Relaxed structures from a DFT study of AlMe2Cl adsorbed on bare amorphous InGaZnO4

They can include metastable forms and reference structures, such as a clean host or a free molecule. Learned potentials proposed many of the starting structures, and made any amorphous part.

A slab (AlC2ClGa12H12In12O51Zn12), relaxed in r2SCAN+rVV10 with the first 49 atoms held:
103
Lattice="10.829 0 0 0.3179 10.7511 0 0 0 32" pbc="T T F"
H 6.159 1.301 5.038
H 9.985 6.903 5
O 6.706 1.677 5.732
H 1.831 8.44 5.737
O 10.09 6.826 5.95
H 6.772 5.285 6.134
O 8.868 9.608 6.05
O 2.513 8.651 6.381
H 3.297 10.146 6.561
Zn 3.717 7.121 6.902
Zn 6.086 3.032 7.03
O 6.423 4.947 6.963
O 2.601 5.678 7.016
In 7.698 0.346 7.124
Zn 0.766 6.134 7.088
Ga 9.493 8.29 7.071
O 3.888 10.652 7.162
O 5.386 7.717 7.442
O 4.489 2.702 8.114
O 0.259 7.92 8.051
O 1.716 3.176 8.243
Zn 1.709 9.127 8.236
Ga 4.83 9.322 8.173
O 7.258 2.042 8.269
In 2.622 1.39 8.402
H 9.552 5.044 8.396
O 10.501 5.272 8.447
O 8.415 7.617 8.45
O 6.345 10.305 8.376
In 3.377 4.463 8.578
In 6.727 6.307 8.645
O 9.246 10.389 8.787
O 0.994 0.127 8.881
O 3.435 8.629 9.243
In 5.629 1.426 9.6
O 8.09 4.944 9.619
O 4.987 5.459 9.582
Ga 10.218 0.599 9.681
O 9.913 2.411 9.734
Zn 8.079 2.971 9.749
In 10.23 7.105 9.838
In 7.68 9.351 9.783
In 0.573 3.853 9.89
O 3.678 0.929 10.12
O 2.184 5.177 10.183
Zn 4.381 7.154 10.381
O 6.287 7.765 10.385
O 6.467 2.804 10.964
Zn 2.419 8.977 10.968
O 0.604 8.44 10.947
O 6.556 0.062 11.005
O 10.429 5.532 11.194
O 8.82 8.298 11.21
Zn 5.688 4.55 11.289
O 1.507 2.457 11.415
Ga 8.699 4.989 11.42
O 9.982 0.304 11.515
Ga 2.934 1.262 11.806
O 3.236 7.311 11.922
Ga 7.107 7.497 12.1
Ga 10.226 9.277 12.066
In 2.371 5.385 12.231
O 7.153 5.653 12.162
O 9.03 3.416 12.309
O 2.889 10.248 12.295
In 10.664 2.018 12.64
O 4.264 4.564 12.604
In 6.445 1.196 12.665
O 4.381 1.677 12.889
O 5.779 8.361 13.267
Zn 3.867 8.483 13.37
O 8.313 7.787 13.578
Ga 4.707 3.277 13.849
O 1.221 4.691 13.812
O 10.7 9.593 13.824
O 6.554 2.903 13.935
O 1.405 1.498 14.006
Ga 8.299 3.37 14.043
Zn 1.887 10.404 14.01
O 7.553 10.652 14.195
O 9.408 1.94 14.377
Ga 7.065 8.941 14.444
O 2.521 8.748 14.714
Zn 9.102 0.118 14.785
O 8.871 4.933 14.863
Zn 0.779 8.16 14.928
Ga 8.657 6.772 15.05
In 1.973 3.055 15.242
Ga 10.791 5.028 15.181
O 3.921 3.329 15.438
O 10.463 6.832 15.495
O 7.504 7.929 15.995
O 0.524 3.848 16.379
Cl 9.868 9.926 16.839
H 6.16 0.091 16.855
Al 7.894 8.787 17.546
C 6.58 10.214 17.747
H 5.587 9.815 17.976
H 9.332 6.872 18.47
H 6.527 0.14 18.564
C 8.561 7.537 18.874
H 7.765 6.901 19.271
H 9.012 8.053 19.727

A slab (AlC2ClGa12H12In12O51Zn12), relaxed in r2SCAN+rVV10 with the first 49 atoms held:
103
Lattice="10.829 0 0 0.3179 10.7511 0 0 0 32" pbc="T T F"
H 6.159 1.301 5.038
H 9.985 6.903 5
O 6.706 1.677 5.732
H 1.831 8.44 5.737
O 10.09 6.826 5.95
H 6.772 5.285 6.134
O 8.868 9.608 6.05
O 2.513 8.651 6.381
H 3.297 10.146 6.561
Zn 3.717 7.121 6.902
Zn 6.086 3.032 7.03
O 6.423 4.947 6.963
O 2.601 5.678 7.016
In 7.698 0.346 7.124
Zn 0.766 6.134 7.088
Ga 9.493 8.29 7.071
O 3.888 10.652 7.162
O 5.386 7.717 7.442
O 4.489 2.702 8.114
O 0.259 7.92 8.051
O 1.716 3.176 8.243
Zn 1.709 9.127 8.236
Ga 4.83 9.322 8.173
O 7.258 2.042 8.269
In 2.622 1.39 8.402
H 9.552 5.044 8.396
O 10.501 5.272 8.447
O 8.415 7.617 8.45
O 6.345 10.305 8.376
In 3.377 4.463 8.578
In 6.727 6.307 8.645
O 9.246 10.389 8.787
O 0.994 0.127 8.881
O 3.435 8.629 9.243
In 5.629 1.426 9.6
O 8.09 4.944 9.619
O 4.987 5.459 9.582
Ga 10.218 0.599 9.681
O 9.913 2.411 9.734
Zn 8.079 2.971 9.749
In 10.23 7.105 9.838
In 7.68 9.351 9.783
In 0.573 3.853 9.89
O 3.678 0.929 10.12
O 2.184 5.177 10.183
Zn 4.381 7.154 10.381
O 6.287 7.765 10.385
O 6.467 2.804 10.964
Zn 2.419 8.977 10.968
O 6.559 0.064 11.008
O 0.614 8.399 10.999
O 10.439 5.53 11.201
O 8.829 8.287 11.175
Zn 5.704 4.553 11.274
O 1.507 2.46 11.394
Ga 8.691 5.027 11.41
O 9.984 0.255 11.511
Ga 2.929 1.252 11.809
O 3.259 7.317 11.933
Ga 7.127 7.527 12.125
Ga 10.204 9.225 12.106
O 8.998 3.419 12.234
In 2.396 5.408 12.214
O 7.143 5.673 12.159
O 2.908 10.236 12.294
In 10.624 2.005 12.553
O 4.266 4.56 12.589
In 6.43 1.135 12.703
O 4.366 1.672 12.915
O 5.842 8.444 13.258
Zn 3.938 8.506 13.361
O 8.402 7.804 13.544
Ga 4.729 3.29 13.836
O 1.258 4.671 13.822
O 1.391 1.455 13.907
O 6.545 2.878 13.938
O 10.704 9.557 13.866
Ga 8.274 3.39 13.969
Zn 1.851 10.351 13.989
O 7.618 10.646 14.235
O 9.424 2.001 14.302
Ga 7.13 8.914 14.53
O 2.545 8.704 14.673
Zn 9.152 0.163 14.791
O 8.87 4.958 14.754
Zn 0.837 8.053 14.866
Ga 10.729 4.995 15.04
In 2.007 2.989 15.075
Ga 8.637 6.816 15.1
O 3.899 3.391 15.417
O 10.502 6.771 15.499
O 7.481 7.879 15.995
O 0.379 3.639 16.192
H 7.813 2.648 16.621
Cl 10.356 0.298 16.759
Al 10.307 2.615 17.396
C 8.402 3.05 17.452
H 8.207 4.127 17.492
H 7.96 2.624 18.359
H 1.655 2.142 18.694
C 0.646 2.48 18.952
H 0.759 3.451 19.444
H 0.261 1.779 19.697

A slab (AlC2ClGa12H12In12O51Zn12), relaxed in r2SCAN+rVV10 with the first 49 atoms held:
103
Lattice="10.829 0 0 0.3179 10.7511 0 0 0 32" pbc="T T F"
H 6.159 1.301 5.038
H 9.985 6.903 5
O 6.706 1.677 5.732
H 1.831 8.44 5.737
O 10.09 6.826 5.95
H 6.772 5.285 6.134
O 8.868 9.608 6.05
O 2.513 8.651 6.381
H 3.297 10.146 6.561
Zn 3.717 7.121 6.902
Zn 6.086 3.032 7.03
O 6.423 4.947 6.963
O 2.601 5.678 7.016
In 7.698 0.346 7.124
Zn 0.766 6.134 7.088
Ga 9.493 8.29 7.071
O 3.888 10.652 7.162
O 5.386 7.717 7.442
O 4.489 2.702 8.114
O 0.259 7.92 8.051
O 1.716 3.176 8.243
Zn 1.709 9.127 8.236
Ga 4.83 9.322 8.173
O 7.258 2.042 8.269
In 2.622 1.39 8.402
H 9.552 5.044 8.396
O 10.501 5.272 8.447
O 8.415 7.617 8.45
O 6.345 10.305 8.376
In 3.377 4.463 8.578
In 6.727 6.307 8.645
O 9.246 10.389 8.787
O 0.994 0.127 8.881
O 3.435 8.629 9.243
In 5.629 1.426 9.6
O 8.09 4.944 9.619
O 4.987 5.459 9.582
Ga 10.218 0.599 9.681
O 9.913 2.411 9.734
Zn 8.079 2.971 9.749
In 10.23 7.105 9.838
In 7.68 9.351 9.783
In 0.573 3.853 9.89
O 3.678 0.929 10.12
O 2.184 5.177 10.183
Zn 4.381 7.154 10.381
O 6.287 7.765 10.385
O 6.467 2.804 10.964
Zn 2.419 8.977 10.968
O 6.551 0.061 11.008
O 0.61 8.407 11
O 10.443 5.536 11.202
O 8.826 8.293 11.181
Zn 5.712 4.555 11.258
O 1.512 2.461 11.395
Ga 8.697 5.029 11.406
O 9.992 0.265 11.517
Ga 2.929 1.255 11.807
O 3.245 7.307 11.929
Ga 7.127 7.52 12.124
Ga 10.203 9.237 12.104
O 9.015 3.426 12.231
In 2.381 5.386 12.223
O 7.149 5.666 12.159
O 2.912 10.236 12.291
In 10.643 2.016 12.571
O 4.27 4.571 12.558
In 6.405 1.124 12.708
O 4.351 1.682 12.927
O 5.834 8.416 13.263
Zn 3.931 8.477 13.361
O 8.399 7.785 13.549
Ga 4.731 3.319 13.817
O 1.252 4.613 13.821
O 1.381 1.444 13.931
O 6.542 2.872 13.929
Ga 8.268 3.383 13.948
O 10.692 9.562 13.876
Zn 1.853 10.343 13.974
O 7.584 10.623 14.227
O 9.411 1.989 14.296
Ga 7.122 8.886 14.535
O 2.534 8.697 14.669
Zn 9.119 0.159 14.765
O 8.859 4.922 14.795
Zn 0.825 8.036 14.843
Ga 10.732 4.958 15.035
Ga 8.637 6.788 15.099
In 2.051 2.914 15.164
O 3.921 3.485 15.394
O 10.506 6.744 15.476
O 7.481 7.852 15.998
O 0.361 3.632 16.207
H 2.386 0.764 16.667
Cl 9.93 0.316 16.924
C 2.078 1.527 17.394
Al 0.226 2.327 17.422
H 2.948 2.156 17.61
H 1.929 0.931 18.307
H 9.184 3.214 18.901
C 10.214 2.887 19.074
H 10.743 3.728 19.529
H 10.171 2.084 19.813

A slab (AlC2ClGa12H12In12O51Zn12), relaxed in r2SCAN+rVV10 with the first 49 atoms held:
103
Lattice="10.829 0 0 0.3179 10.7511 0 0 0 32" pbc="T T F"
H 6.159 1.301 5.038
H 9.985 6.903 5
O 6.706 1.677 5.732
H 1.831 8.44 5.737
O 10.09 6.826 5.95
H 6.772 5.285 6.134
O 8.868 9.608 6.05
O 2.513 8.651 6.381
H 3.297 10.146 6.561
Zn 3.717 7.121 6.902
Zn 6.086 3.032 7.03
O 6.423 4.947 6.963
O 2.601 5.678 7.016
In 7.698 0.346 7.124
Zn 0.766 6.134 7.088
Ga 9.493 8.29 7.071
O 3.888 10.652 7.162
O 5.386 7.717 7.442
O 4.489 2.702 8.114
O 0.259 7.92 8.051
O 1.716 3.176 8.243
Zn 1.709 9.127 8.236
Ga 4.83 9.322 8.173
O 7.258 2.042 8.269
In 2.622 1.39 8.402
H 9.552 5.044 8.396
O 10.501 5.272 8.447
O 8.415 7.617 8.45
O 6.345 10.305 8.376
In 3.377 4.463 8.578
In 6.727 6.307 8.645
O 9.246 10.389 8.787
O 0.994 0.127 8.881
O 3.435 8.629 9.243
In 5.629 1.426 9.6
O 8.09 4.944 9.619
O 4.987 5.459 9.582
Ga 10.218 0.599 9.681
O 9.913 2.411 9.734
Zn 8.079 2.971 9.749
In 10.23 7.105 9.838
In 7.68 9.351 9.783
In 0.573 3.853 9.89
O 3.678 0.929 10.12
O 2.184 5.177 10.183
Zn 4.381 7.154 10.381
O 6.287 7.765 10.385
O 6.467 2.804 10.964
Zn 2.419 8.977 10.968
O 6.552 0.07 10.992
O 0.601 8.421 10.985
O 10.415 5.49 11.202
O 8.833 8.284 11.168
Zn 5.711 4.561 11.267
O 1.488 2.446 11.351
Ga 8.694 4.948 11.439
O 9.936 0.29 11.511
Ga 2.916 1.274 11.793
O 3.253 7.337 11.926
Ga 7.13 7.516 12.117
Ga 10.192 9.25 12.102
In 2.418 5.425 12.209
O 7.17 5.651 12.17
O 2.873 10.268 12.286
O 9.033 3.346 12.399
In 10.641 1.981 12.573
O 4.29 4.586 12.582
In 6.39 1.147 12.683
O 4.342 1.705 12.911
O 5.795 8.431 13.208
Zn 3.895 8.518 13.382
O 8.376 7.857 13.54
Ga 4.71 3.317 13.839
O 1.292 4.72 13.796
O 10.714 9.661 13.821
O 1.366 1.552 13.88
O 6.536 2.881 13.955
Zn 1.849 10.432 13.991
Ga 8.247 3.394 14.1
O 7.554 10.664 14.173
Ga 7.048 8.936 14.491
O 2.521 8.78 14.694
O 9.417 2.051 14.761
O 8.853 5.005 14.763
Ga 10.752 5.159 14.928
Zn 0.766 8.212 14.89
Ga 8.561 6.855 15.097
Zn 9.321 10.718 15.065
In 2.002 2.992 15.215
O 3.9 3.453 15.419
O 10.436 6.884 15.45
O 7.281 7.818 15.926
O 0.304 3.837 16.127
Al 10.075 2.428 16.425
Cl 1.068 1.174 16.944
H 10.62 9.459 16.937
C 9.643 9.951 16.854
H 8.868 9.211 17.062
H 7.833 1.991 17.596
C 8.679 2.665 17.746
H 8.291 3.688 17.711
H 9.613 10.692 17.654
H 9.049 2.505 18.762

A slab (AlC2ClGa12H12In12O51Zn12), relaxed in r2SCAN+rVV10 with the first 49 atoms held:
103
Lattice="10.829 0 0 0.3179 10.7511 0 0 0 32" pbc="T T F"
H 6.159 1.301 5.038
H 9.985 6.903 5
O 6.706 1.677 5.732
H 1.831 8.44 5.737
O 10.09 6.826 5.95
H 6.772 5.285 6.134
O 8.868 9.608 6.05
O 2.513 8.651 6.381
H 3.297 10.146 6.561
Zn 3.717 7.121 6.902
Zn 6.086 3.032 7.03
O 6.423 4.947 6.963
O 2.601 5.678 7.016
In 7.698 0.346 7.124
Zn 0.766 6.134 7.088
Ga 9.493 8.29 7.071
O 3.888 10.652 7.162
O 5.386 7.717 7.442
O 4.489 2.702 8.114
O 0.259 7.92 8.051
O 1.716 3.176 8.243
Zn 1.709 9.127 8.236
Ga 4.83 9.322 8.173
O 7.258 2.042 8.269
In 2.622 1.39 8.402
H 9.552 5.044 8.396
O 10.501 5.272 8.447
O 8.415 7.617 8.45
O 6.345 10.305 8.376
In 3.377 4.463 8.578
In 6.727 6.307 8.645
O 9.246 10.389 8.787
O 0.994 0.127 8.881
O 3.435 8.629 9.243
In 5.629 1.426 9.6
O 8.09 4.944 9.619
O 4.987 5.459 9.582
Ga 10.218 0.599 9.681
O 9.913 2.411 9.734
Zn 8.079 2.971 9.749
In 10.23 7.105 9.838
In 7.68 9.351 9.783
In 0.573 3.853 9.89
O 3.678 0.929 10.12
O 2.184 5.177 10.183
Zn 4.381 7.154 10.381
O 6.287 7.765 10.385
O 6.467 2.804 10.964
Zn 2.419 8.977 10.968
O 6.553 0.072 11.004
O 0.618 8.374 10.981
O 10.413 5.484 11.164
O 8.821 8.275 11.196
Zn 5.669 4.549 11.294
Ga 8.681 4.978 11.427
O 9.953 0.248 11.521
O 1.463 2.542 11.504
Ga 2.862 1.279 11.758
O 3.296 7.403 11.905
Ga 7.131 7.496 12.141
Ga 10.224 9.198 12.081
In 2.345 5.554 12.183
O 7.132 5.636 12.16
O 8.996 3.391 12.335
O 2.698 10.339 12.252
In 10.589 1.96 12.619
O 4.202 4.634 12.633
In 6.35 1.133 12.705
O 4.314 1.718 12.814
O 5.809 8.365 13.255
Zn 3.941 8.4 13.475
O 8.355 7.752 13.604
Ga 4.593 3.28 13.779
O 1.112 5.879 13.753
O 10.692 9.483 13.86
O 6.444 2.885 13.993
O 1.212 1.426 14.095
Ga 8.217 3.37 14.053
Zn 1.902 10.337 14.058
O 7.538 10.573 14.148
Zn 9.077 0.046 14.409
O 9.325 1.919 14.436
Zn 0.866 7.733 14.584
Ga 7.031 8.854 14.57
O 2.502 8.651 14.652
O 8.897 4.901 14.844
Ga 10.828 5.081 15.03
Ga 8.628 6.796 15.191
O 3.634 3.138 15.328
In 1.447 2.962 15.435
O 10.425 6.779 15.711
Cl 4.717 10.712 15.68
O 7.397 7.84 16.038
Al 4.035 1.931 16.583
O 2.284 1.834 17.07
H 2.013 10.585 17.099
H 6.346 2.405 17.501
C 1.643 0.734 17.719
H 0.6 0.984 17.919
C 5.34 2.395 17.933
H 5.163 3.382 18.367
H 2.14 0.531 18.669
H 5.358 1.671 18.751
